Relaxed point defects in SSr9O8 (P-3m1)

Each is one defect in a periodic cell, named by the atoms that it adds and removes. Nearby atoms may have rearranged, and its site needn't be the most stable one. Unless it was free, the lattice is the bulk crystal's, which may come from another functional.

Rb in place of one Sr atom (O56RbS7Sr62, charge +1), relaxed in r2SCAN:
126
Lattice="-9.2775 3.2138 0 -1.8555 9.6414 0 1.8555 -3.2138 -27.3945" pbc="T T T"
Sr -3.695 2.137 -25.458
Sr -5.58 5.379 -25.477
Sr -1.829 -1.113 -25.421
Sr 0.063 2.166 -25.355
Sr -1.895 5.377 -25.438
Sr -7.382 8.615 -25.371
Rb -7.256 2.246 -25.023
O -0.007 4.333 -24.052
O -1.765 1.059 -24.039
O -3.717 4.273 -24.032
O -5.552 7.539 -24.039
O -5.309 0.927 -23.864
O -7.41 4.586 -23.853
O -2.015 7.39 -23.905
Sr 0.02 0.022 -22.467
Sr -1.837 3.227 -22.489
Sr -5.507 3.251 -22.452
Sr -3.715 6.424 -22.462
Sr -9.26 9.645 -22.473
Sr -3.635 0.003 -22.442
Sr -7.383 6.494 -22.431
O -7.393 2.157 -21.083
O -1.803 -1.067 -20.993
O -3.67 2.188 -21.024
O -0.008 2.161 -21.025
O -1.821 5.344 -21.035
O -5.551 5.356 -20.993
O -7.408 8.606 -20.984
Sr -5.546 1.081 -19.553
Sr -1.839 7.505 -19.55
Sr -1.831 1.091 -19.535
Sr -7.407 4.298 -19.549
Sr -3.684 4.299 -19.531
Sr 0.013 4.296 -19.534
Sr -5.542 7.512 -19.525
O -3.697 0.013 -18.087
O 0.019 0.004 -18.09
O -5.556 3.22 -18.093
O -1.842 3.222 -18.071
O -7.407 6.43 -18.087
O -3.69 6.438 -18.082
O -9.264 9.656 -18.088
Sr -7.41 2.149 -16.625
Sr -3.706 2.147 -16.618
Sr 0.012 2.147 -16.62
Sr -5.558 5.357 -16.62
Sr -1.844 5.364 -16.617
Sr -7.414 8.578 -16.624
Sr -3.698 8.575 -16.618
O -5.563 1.071 -15.152
O -1.85 1.073 -15.156
O -7.418 4.288 -15.152
O -3.706 4.288 -15.153
O -9.27 7.501 -15.154
O -5.564 7.5 -15.159
O -1.849 7.502 -15.153
Sr -0.002 -0.003 -13.701
Sr -5.565 3.214 -13.705
Sr -1.856 3.211 -13.701
Sr -7.42 6.428 -13.701
Sr -3.711 6.429 -13.705
Sr -9.278 9.64 -13.701
Sr -5.562 9.638 -13.706
O -7.424 2.141 -12.225
O -3.717 2.136 -12.224
O -0.003 2.137 -12.225
O -5.569 5.352 -12.222
O -1.865 5.353 -12.225
O -7.424 8.568 -12.224
O -3.717 8.565 -12.219
Sr -5.574 1.063 -10.783
Sr -1.862 1.067 -10.786
Sr -7.429 4.279 -10.784
Sr -3.719 4.275 -10.782
Sr -9.288 7.49 -10.794
Sr -5.577 7.49 -10.782
Sr -1.86 7.494 -10.788
O -0.017 -0.009 -9.285
O -5.579 3.202 -9.292
O -1.867 3.203 -9.287
O -7.444 6.416 -9.293
O -3.723 6.422 -9.294
O -9.293 9.628 -9.298
O -5.576 9.632 -9.288
Sr -7.432 2.123 -7.87
Sr -3.728 2.134 -7.862
Sr -9.292 5.344 -7.862
Sr -5.585 5.342 -7.863
Sr -1.875 5.352 -7.867
Sr -7.45 8.55 -7.878
Sr -3.727 8.553 -7.863
O -7.442 4.273 -6.362
O -3.733 4.271 -6.364
O -5.599 7.474 -6.36
O -1.866 7.475 -6.358
O -7.46 10.687 -6.357
O -1.889 1.058 -6.335
O -9.296 7.495 -6.349
Sr 0.004 -0.024 -4.971
Sr -1.871 3.231 -4.965
Sr -5.651 9.586 -4.996
Sr -5.597 3.194 -4.924
Sr -7.45 6.405 -4.917
Sr -3.74 6.401 -4.935
Sr -9.302 9.627 -4.913
O -3.796 2.167 -3.463
O -9.315 5.349 -3.452
O -3.726 8.486 -3.482
O -5.554 5.298 -3.38
O -1.88 5.36 -3.356
O -7.437 8.545 -3.409
O -9.338 11.785 -3.38
Sr -2.032 0.966 -2.347
Sr -3.729 4.242 -1.988
Sr -7.436 4.314 -1.976
Sr -9.252 7.492 -1.96
Sr -1.904 7.503 -2.011
Sr -5.558 7.451 -1.931
Sr -7.474 10.691 -1.94
S -0.4 0.662 -0.07
S -1.483 2.533 -0.079
S -5.577 9.618 -0.076
S -5.572 3.203 -0.021
S -3.606 6.352 -0.006
S -7.386 6.465 -0.046
S -9.382 9.712 -0.016

Rb in place of one Sr atom (O56RbS7Sr62, charge -1), relaxed in r2SCAN:
126
Lattice="-9.2775 3.2138 0 -1.8555 9.6414 0 1.8555 -3.2138 -27.3945" pbc="T T T"
Sr -1.852 -1.072 -25.484
Sr -7.424 2.141 -25.483
Sr -3.711 2.144 -25.484
Sr -0.001 2.142 -25.481
Sr -5.566 5.357 -25.482
Sr -1.856 5.357 -25.483
Sr -7.424 8.572 -25.48
O 0 -2.144 -24.028
O -5.566 1.074 -24.029
O -1.858 1.069 -24.025
O -7.421 4.284 -24.03
O -3.71 4.284 -24.028
O -0.001 4.285 -24.029
O -5.565 7.501 -24.03
Sr -3.719 0 -22.536
Sr 0.004 -0.001 -22.539
Sr -5.567 3.214 -22.535
Sr -1.852 3.217 -22.538
Sr -7.423 6.428 -22.539
Sr -3.711 6.428 -22.536
Sr -9.275 9.642 -22.536
O -1.853 -1.07 -21.098
O -7.423 2.138 -21.091
O -3.71 2.143 -21.096
O 0.001 2.144 -21.093
O -5.567 5.357 -21.1
O -1.85 5.358 -21.092
O -7.426 8.571 -21.089
Sr -5.564 1.078 -19.583
Sr -1.857 1.071 -19.601
Sr -7.416 4.281 -19.591
Sr -3.709 4.292 -19.593
Sr 0.002 4.284 -19.58
Sr -5.569 7.5 -19.593
Sr -1.862 7.498 -19.582
O -3.724 0.003 -18.179
O 0.003 -0.012 -18.18
O -5.571 3.231 -18.156
O -1.846 3.222 -18.18
O -7.402 6.425 -18.158
O -3.723 6.413 -18.154
O -9.276 9.644 -18.13
Sr 0.006 2.111 -16.663
Sr -3.683 2.165 -16.662
Sr -3.742 8.585 -16.662
Sr -7.417 2.131 -16.626
Sr -5.567 5.357 -16.638
Sr -1.843 5.369 -16.628
Sr -7.438 8.575 -16.624
O -5.421 1.152 -15.296
O -9.281 7.334 -15.294
O -1.996 7.585 -15.295
O -1.854 1.073 -15.178
O -7.405 4.257 -15.179
O -3.693 4.316 -15.182
O -5.599 7.499 -15.182
Sr -3.717 0.002 -13.705
Sr 0.003 -0.006 -13.702
Sr -5.567 3.21 -13.695
Sr -1.853 3.221 -13.701
Sr -7.425 6.436 -13.693
Sr -3.704 6.428 -13.693
Rb -9.276 9.643 -13.697
O -3.727 2.113 -12.215
O -0.016 2.172 -12.217
O -5.568 5.356 -12.22
O -3.68 8.571 -12.217
O -7.418 2.31 -12.103
O -2 5.279 -12.103
O -7.28 8.485 -12.104
Sr -5.578 1.059 -10.769
Sr -1.853 1.071 -10.757
Sr -9.28 7.514 -10.771
Sr -1.839 7.497 -10.771
Sr -7.428 4.319 -10.733
Sr -3.737 4.265 -10.735
Sr -5.536 7.486 -10.733
O -9.278 9.641 -9.266
O -0.019 0.003 -9.239
O -5.575 3.206 -9.218
O -1.849 3.198 -9.242
O -7.425 6.441 -9.217
O -3.699 6.425 -9.217
O -5.554 9.657 -9.243
Sr -7.424 2.146 -7.816
Sr -3.711 2.138 -7.803
Sr -9.282 5.36 -7.804
Sr -5.567 5.356 -7.796
Sr -1.857 5.352 -7.813
Sr -7.415 8.573 -7.814
Sr -3.707 8.572 -7.803
O -1.855 1.072 -6.295
O -7.422 4.285 -6.302
O -3.712 4.287 -6.301
O -9.276 7.504 -6.306
O -5.568 7.499 -6.299
O -1.851 7.498 -6.307
O -7.427 10.713 -6.305
Sr 0.001 0 -4.86
Sr -5.57 3.211 -4.858
Sr -1.856 3.216 -4.863
Sr -7.426 6.43 -4.858
Sr -3.703 6.429 -4.861
Sr -9.279 9.641 -4.861
Sr -5.566 9.642 -4.861
O -3.711 2.145 -3.368
O -9.279 5.358 -3.367
O -5.563 5.36 -3.371
O -1.856 5.355 -3.365
O -7.421 8.572 -3.369
O -3.712 8.569 -3.366
O -9.278 11.785 -3.366
Sr -1.857 1.071 -1.914
Sr -7.419 4.287 -1.918
Sr -3.712 4.285 -1.913
Sr -9.274 7.501 -1.915
Sr -5.57 7.5 -1.914
Sr -1.854 7.497 -1.915
Sr -7.422 10.713 -1.915
S 0.001 0 -0.002
S -5.568 3.212 0.001
S -1.853 3.214 -0.001
S -7.425 6.427 0
S -3.71 6.43 -0.001
S -9.277 9.643 0.001
S -5.567 9.642 0
